Relaxed structures from a DFT study of Mo((CH3)3CN) adsorbed on Si-terminated tetragonal MoSi2(112)

They can include metastable forms and reference structures, such as a clean host or a free molecule. Learned potentials proposed many of the starting structures, and made any amorphous part.

A slab (C4H9Mo25NSi60), relaxed in rev-vdW-DF2 with the first 48 atoms held:
99
Lattice="12.8556 0 0 -3.222 9.6417 0 0 0 27.5" pbc="T T F"
Si 3.178 3.18 6
Si 9.606 3.18 6
Si -0.039 6.394 6
Si 6.389 6.394 6
Si 3.172 9.608 6
Si 9.6 9.608 6
Si 5.609 2.397 6.673
Si 12.036 2.397 6.673
Si 2.392 5.611 6.673
Si 8.82 5.611 6.673
Si -0.825 8.825 6.673
Si 5.603 8.825 6.673
Mo 1.581 1.583 7.321
Mo 8.009 1.583 7.321
Mo 4.793 4.797 7.321
Mo 11.22 4.797 7.321
Mo 1.576 8.011 7.321
Mo 8.004 8.011 7.321
Si 3.982 0.769 7.968
Si 10.41 0.769 7.968
Si 0.765 3.983 7.968
Si 7.193 3.983 7.968
Si 3.977 7.197 7.968
Si 10.404 7.197 7.968
Si 3.196 3.199 8.641
Si 9.624 3.199 8.641
Si -0.02 6.413 8.641
Si 6.407 6.413 8.641
Si 3.191 9.627 8.641
Si 9.619 9.627 8.641
Mo 5.597 2.385 9.289
Mo 12.024 2.385 9.289
Mo 2.38 5.599 9.289
Mo 8.808 5.599 9.289
Mo -0.836 8.813 9.289
Mo 5.591 8.813 9.289
Si 1.57 1.571 9.937
Si 7.997 1.571 9.937
Si 4.781 4.785 9.937
Si 11.209 4.785 9.937
Si 1.564 7.999 9.937
Si 7.992 7.999 9.937
Si 4 0.787 10.609
Si 10.428 0.787 10.609
Si 0.784 4.001 10.609
Si 7.212 4.001 10.609
Si 3.995 7.215 10.609
Si 10.423 7.215 10.609
Mo 9.614 3.189 11.233
Mo 3.2 3.185 11.256
Mo -0.026 6.401 11.298
Mo 6.407 6.41 11.279
Mo 3.179 9.617 11.26
Mo 9.606 9.634 11.264
Si 5.607 2.401 11.843
Si 2.388 5.602 11.848
Si 5.614 8.823 11.849
Si 12.046 2.389 11.88
Si 8.823 5.612 11.861
Si -0.85 8.838 11.852
Si 11.221 4.793 12.566
Si 7.997 1.575 12.711
Si 4.785 4.789 12.741
Si 1.589 8.008 12.689
Si 1.575 1.587 12.763
Si 8.011 7.997 12.792
Mo 4.027 0.806 13.169
Mo 10.437 0.808 13.17
Mo 0.823 4.012 13.164
Mo 7.216 4.01 13.168
Mo 4.004 7.244 13.168
Mo 10.428 7.212 13.165
Si 9.589 3.215 13.808
Si 3.199 3.178 13.854
Si 6.376 6.401 13.875
Si 3.17 9.606 13.858
Si 9.629 9.62 13.855
Si -0.045 6.316 14.008
Si 5.719 2.402 14.322
Si 2.505 5.611 14.311
Si -0.632 8.738 14.294
Si 5.611 8.946 14.327
Si 11.977 2.507 14.415
Si 8.804 5.625 14.489
Mo 11.121 4.785 15.072
N 9.52 5.401 16.077
H 9.596 8.106 16.579
H 7.933 7.507 16.81
C 8.947 7.51 17.239
H -1.286 6.695 17.268
C 9.479 6.077 17.377
H 7.543 5.218 17.875
C -1.94 6.091 17.923
H -1.541 5.062 17.985
H 8.904 8 18.224
C 8.558 5.261 18.297
H 8.931 4.231 18.396
H -1.892 6.524 18.934
H 8.505 5.72 19.296

A slab (C4H9Mo25NSi60), relaxed in rev-vdW-DF2 with the first 48 atoms held:
99
Lattice="12.8556 0 0 -3.222 9.6417 0 0 0 27.5" pbc="T T F"
Si 3.178 3.18 6
Si 9.606 3.18 6
Si -0.039 6.394 6
Si 6.389 6.394 6
Si 3.172 9.608 6
Si 9.6 9.608 6
Si 5.609 2.397 6.673
Si 12.036 2.397 6.673
Si 2.392 5.611 6.673
Si 8.82 5.611 6.673
Si -0.825 8.825 6.673
Si 5.603 8.825 6.673
Mo 1.581 1.583 7.321
Mo 8.009 1.583 7.321
Mo 4.793 4.797 7.321
Mo 11.22 4.797 7.321
Mo 1.576 8.011 7.321
Mo 8.004 8.011 7.321
Si 3.982 0.769 7.968
Si 10.41 0.769 7.968
Si 0.765 3.983 7.968
Si 7.193 3.983 7.968
Si 3.977 7.197 7.968
Si 10.404 7.197 7.968
Si 3.196 3.199 8.641
Si 9.624 3.199 8.641
Si -0.02 6.413 8.641
Si 6.407 6.413 8.641
Si 3.191 9.627 8.641
Si 9.619 9.627 8.641
Mo 5.597 2.385 9.289
Mo 12.024 2.385 9.289
Mo 2.38 5.599 9.289
Mo 8.808 5.599 9.289
Mo -0.836 8.813 9.289
Mo 5.591 8.813 9.289
Si 1.57 1.571 9.937
Si 7.997 1.571 9.937
Si 4.781 4.785 9.937
Si 11.209 4.785 9.937
Si 1.564 7.999 9.937
Si 7.992 7.999 9.937
Si 4 0.787 10.609
Si 10.428 0.787 10.609
Si 0.784 4.001 10.609
Si 7.212 4.001 10.609
Si 3.995 7.215 10.609
Si 10.423 7.215 10.609
Mo 3.181 9.616 11.234
Mo 3.196 3.191 11.276
Mo 9.613 3.194 11.298
Mo -0.031 6.402 11.259
Mo 6.397 6.423 11.271
Mo 9.622 9.61 11.25
Si 2.392 5.612 11.843
Si 8.804 5.621 11.848
Si -0.829 8.836 11.847
Si 5.608 2.397 11.879
Si 12.041 2.379 11.852
Si 5.605 8.826 11.86
Si 8.012 1.581 12.565
Si 4.806 4.778 12.739
Si 11.225 4.8 12.699
Si 1.573 7.988 12.715
Si 1.582 1.57 12.776
Si 7.989 8.018 12.778
Mo 4.031 0.794 13.17
Mo 10.433 0.791 13.161
Mo 0.798 4.023 13.169
Mo 7.227 4.026 13.17
Mo -2.41 7.239 13.169
Mo 4.003 7.217 13.166
Si 3.215 9.578 13.813
Si 9.611 9.616 13.85
Si 3.217 3.168 13.866
Si -0.019 6.364 13.857
Si 6.401 6.381 13.87
Si 9.56 3.151 14.012
Si -0.79 2.458 14.309
Si 2.528 5.59 14.317
Si 8.951 5.604 14.301
Si -0.621 8.753 14.324
Si 5.749 2.317 14.412
Si 5.633 8.793 14.486
Mo 8.022 1.466 15.069
N 5.419 9.509 16.077
H 7.711 8.144 16.634
H 11.284 0.247 16.729
C 7.552 9.055 17.235
C 6.052 9.35 17.388
H 5.489 7.251 17.53
H 9.561 1.855 17.633
C 5.358 8.181 18.104
C 9.07 1.018 18.162
H 4.279 8.375 18.199
H 8.016 8.904 18.221
H 7.996 1.241 18.266
H 5.783 8.035 19.109
H 9.506 0.962 19.17

A slab (C4H9Mo25NSi60), relaxed in rev-vdW-DF2 with the first 48 atoms held:
99
Lattice="12.8556 0 0 -3.222 9.6417 0 0 0 27.5" pbc="T T F"
Si 3.178 3.18 6
Si 9.606 3.18 6
Si -0.039 6.394 6
Si 6.389 6.394 6
Si 3.172 9.608 6
Si 9.6 9.608 6
Si 5.609 2.397 6.673
Si 12.036 2.397 6.673
Si 2.392 5.611 6.673
Si 8.82 5.611 6.673
Si -0.825 8.825 6.673
Si 5.603 8.825 6.673
Mo 1.581 1.583 7.321
Mo 8.009 1.583 7.321
Mo 4.793 4.797 7.321
Mo 11.22 4.797 7.321
Mo 1.576 8.011 7.321
Mo 8.004 8.011 7.321
Si 3.982 0.769 7.968
Si 10.41 0.769 7.968
Si 0.765 3.983 7.968
Si 7.193 3.983 7.968
Si 3.977 7.197 7.968
Si 10.404 7.197 7.968
Si 3.196 3.199 8.641
Si 9.624 3.199 8.641
Si -0.02 6.413 8.641
Si 6.407 6.413 8.641
Si 3.191 9.627 8.641
Si 9.619 9.627 8.641
Mo 5.597 2.385 9.289
Mo 12.024 2.385 9.289
Mo 2.38 5.599 9.289
Mo 8.808 5.599 9.289
Mo -0.836 8.813 9.289
Mo 5.591 8.813 9.289
Si 1.57 1.571 9.937
Si 7.997 1.571 9.937
Si 4.781 4.785 9.937
Si 11.209 4.785 9.937
Si 1.564 7.999 9.937
Si 7.992 7.999 9.937
Si 4 0.787 10.609
Si 10.428 0.787 10.609
Si 0.784 4.001 10.609
Si 7.212 4.001 10.609
Si 3.995 7.215 10.609
Si 10.423 7.215 10.609
Mo 9.614 3.189 11.233
Mo 3.2 3.185 11.255
Mo -0.026 6.401 11.299
Mo 6.407 6.41 11.28
Mo 3.179 9.618 11.26
Mo 9.606 9.635 11.264
Si 5.607 2.401 11.843
Si 2.388 5.602 11.848
Si 5.614 8.823 11.849
Si 12.046 2.389 11.88
Si 8.824 5.612 11.861
Si -0.849 8.838 11.852
Si 11.221 4.793 12.566
Si 7.998 1.575 12.711
Si 4.785 4.79 12.742
Si 1.589 8.008 12.689
Si 1.575 1.587 12.762
Si 8.012 7.997 12.792
Mo 4.027 0.806 13.169
Mo 10.437 0.808 13.17
Mo 0.823 4.012 13.164
Mo 7.217 4.01 13.168
Mo 4.003 7.244 13.168
Mo 10.429 7.213 13.164
Si 9.589 3.214 13.808
Si 3.2 3.178 13.854
Si 6.377 6.4 13.875
Si 3.171 9.606 13.858
Si 9.629 9.619 13.855
Si -0.045 6.315 14.01
Si 5.722 2.4 14.322
Si 2.505 5.612 14.311
Si -0.631 8.738 14.293
Si 5.614 8.942 14.327
Si 11.979 2.504 14.414
Si 8.807 5.626 14.489
Mo 11.122 4.784 15.072
N 9.524 5.407 16.077
H 9.761 8.096 16.627
H 8.049 7.611 16.731
C 9.029 7.539 17.231
C 9.453 6.071 17.381
H -1.269 6.531 17.388
H 7.435 5.351 17.761
C 10.852 5.985 18.009
H 11.17 4.931 18.101
C 8.426 5.313 18.237
H 8.949 8.018 18.218
H 8.717 4.257 18.339
H -1.981 6.429 19.016
H 8.352 5.761 19.239

A slab (C4H9Mo25NSi60), relaxed in rev-vdW-DF2 with the first 48 atoms held:
99
Lattice="12.8556 0 0 -3.222 9.6417 0 0 0 27.5" pbc="T T F"
Si 3.178 3.18 6
Si 9.606 3.18 6
Si -0.039 6.394 6
Si 6.389 6.394 6
Si 3.172 9.608 6
Si 9.6 9.608 6
Si 5.609 2.397 6.673
Si 12.036 2.397 6.673
Si 2.392 5.611 6.673
Si 8.82 5.611 6.673
Si -0.825 8.825 6.673
Si 5.603 8.825 6.673
Mo 1.581 1.583 7.321
Mo 8.009 1.583 7.321
Mo 4.793 4.797 7.321
Mo 11.22 4.797 7.321
Mo 1.576 8.011 7.321
Mo 8.004 8.011 7.321
Si 3.982 0.769 7.968
Si 10.41 0.769 7.968
Si 0.765 3.983 7.968
Si 7.193 3.983 7.968
Si 3.977 7.197 7.968
Si 10.404 7.197 7.968
Si 3.196 3.199 8.641
Si 9.624 3.199 8.641
Si -0.02 6.413 8.641
Si 6.407 6.413 8.641
Si 3.191 9.627 8.641
Si 9.619 9.627 8.641
Mo 5.597 2.385 9.289
Mo 12.024 2.385 9.289
Mo 2.38 5.599 9.289
Mo 8.808 5.599 9.289
Mo -0.836 8.813 9.289
Mo 5.591 8.813 9.289
Si 1.57 1.571 9.937
Si 7.997 1.571 9.937
Si 4.781 4.785 9.937
Si 11.209 4.785 9.937
Si 1.564 7.999 9.937
Si 7.992 7.999 9.937
Si 4 0.787 10.609
Si 10.428 0.787 10.609
Si 0.784 4.001 10.609
Si 7.212 4.001 10.609
Si 3.995 7.215 10.609
Si 10.423 7.215 10.609
Mo 6.398 6.403 11.233
Mo 3.184 3.19 11.26
Mo 9.611 3.207 11.265
Mo -0.017 6.399 11.256
Mo 3.19 9.624 11.279
Mo 9.613 9.615 11.299
Si 5.619 2.395 11.849
Si 2.391 5.615 11.843
Si -0.829 8.816 11.848
Si 12.012 2.41 11.852
Si 8.829 5.603 11.88
Si 5.607 8.826 11.861
Si 8.005 8.007 12.566
Si 1.594 1.58 12.69
Si 4.781 4.788 12.711
Si 1.568 8.003 12.742
Si 8.017 1.569 12.792
Si 11.214 4.801 12.762
Mo 4.009 0.816 13.168
Mo 10.434 0.785 13.165
Mo 0.81 4.02 13.169
Mo 7.22 4.022 13.169
Mo -2.394 7.226 13.165
Mo 4 7.224 13.168
Si 6.373 6.427 13.808
Si 3.176 3.178 13.858
Si 9.634 3.191 13.855
Si -0.017 6.392 13.855
Si 3.16 9.614 13.875
Si 9.594 9.529 14.011
Si -0.626 2.31 14.293
Si 5.62 2.513 14.327
Si 2.506 5.614 14.322
Si -0.712 8.825 14.311
Si 8.762 5.718 14.413
Si 5.59 8.839 14.488
Mo 7.904 7.998 15.072
N 6.305 8.617 16.077
H 9.752 1.66 16.643
H 8.041 1.171 16.733
C 9.018 1.098 17.238
H 11.576 0.093 17.412
C 6.222 9.272 17.384
H 4.202 8.545 17.741
C 7.616 9.185 18.024
H 7.934 8.132 18.114
H 8.93 1.572 18.228
C 5.189 8.506 18.225
H 5.481 7.451 18.324
H 7.628 9.625 19.033
H 5.104 8.949 19.23

A slab (C4H9Mo25NSi60), relaxed in rev-vdW-DF2 with the first 48 atoms held:
99
Lattice="12.8556 0 0 -3.222 9.6417 0 0 0 27.5" pbc="T T F"
Si 3.178 3.18 6
Si 9.606 3.18 6
Si -0.039 6.394 6
Si 6.389 6.394 6
Si 3.172 9.608 6
Si 9.6 9.608 6
Si 5.609 2.397 6.673
Si 12.036 2.397 6.673
Si 2.392 5.611 6.673
Si 8.82 5.611 6.673
Si -0.825 8.825 6.673
Si 5.603 8.825 6.673
Mo 1.581 1.583 7.321
Mo 8.009 1.583 7.321
Mo 4.793 4.797 7.321
Mo 11.22 4.797 7.321
Mo 1.576 8.011 7.321
Mo 8.004 8.011 7.321
Si 3.982 0.769 7.968
Si 10.41 0.769 7.968
Si 0.765 3.983 7.968
Si 7.193 3.983 7.968
Si 3.977 7.197 7.968
Si 10.404 7.197 7.968
Si 3.196 3.199 8.641
Si 9.624 3.199 8.641
Si -0.02 6.413 8.641
Si 6.407 6.413 8.641
Si 3.191 9.627 8.641
Si 9.619 9.627 8.641
Mo 5.597 2.385 9.289
Mo 12.024 2.385 9.289
Mo 2.38 5.599 9.289
Mo 8.808 5.599 9.289
Mo -0.836 8.813 9.289
Mo 5.591 8.813 9.289
Si 1.57 1.571 9.937
Si 7.997 1.571 9.937
Si 4.781 4.785 9.937
Si 11.209 4.785 9.937
Si 1.564 7.999 9.937
Si 7.992 7.999 9.937
Si 4 0.787 10.609
Si 10.428 0.787 10.609
Si 0.784 4.001 10.609
Si 7.212 4.001 10.609
Si 3.995 7.215 10.609
Si 10.423 7.215 10.609
Mo 3.199 3.194 11.283
Mo 9.594 3.193 11.308
Mo -0.033 6.406 11.264
Mo 6.401 6.399 11.274
Mo 3.184 9.624 11.251
Mo 9.615 9.611 11.255
Si -0.828 8.822 11.845
Si 5.624 2.387 11.854
Si 12.036 2.394 11.859
Si 2.403 5.609 11.859
Si 8.804 5.604 11.877
Si 5.606 8.818 11.889
Si 7.996 1.581 12.548
Si 1.564 1.574 12.713
Si 4.786 4.807 12.735
Si 11.218 4.814 12.713
Si 1.563 8.02 12.71
Si 7.999 8.029 12.721
Mo 4.007 0.789 13.16
Mo 10.447 0.806 13.165
Mo 0.795 4.038 13.167
Mo -2.41 7.249 13.172
Mo 4.013 7.236 13.177
Mo 7.232 4.007 13.294
Si 6.404 6.455 13.846
Si 6.409 0.021 13.869
Si 12.813 0.002 13.857
Si 3.055 3.242 13.874
Si 9.685 3.169 13.943
Si -0.077 6.428 13.857
Si 5.28 2.631 14.29
Si -0.821 8.945 14.336
Si -0.75 2.461 14.353
Si 8.806 5.804 14.366
Si 2.273 5.9 14.35
Si 5.564 8.923 14.47
Mo 8.094 1.578 14.999
N 6.592 3.042 15.337
H 4.945 4.861 16.538
H 6.565 5.608 16.514
H 8.647 4.172 16.707
C 6.582 3.443 16.774
C 5.953 4.821 16.979
H 8.519 2.427 17.142
H 4.725 2.374 17.2
C 8.041 3.435 17.254
H 6.188 1.375 17.384
C 5.772 2.385 17.544
H 5.869 5.043 18.054
H 8.104 3.655 18.331
H 5.78 2.596 18.623
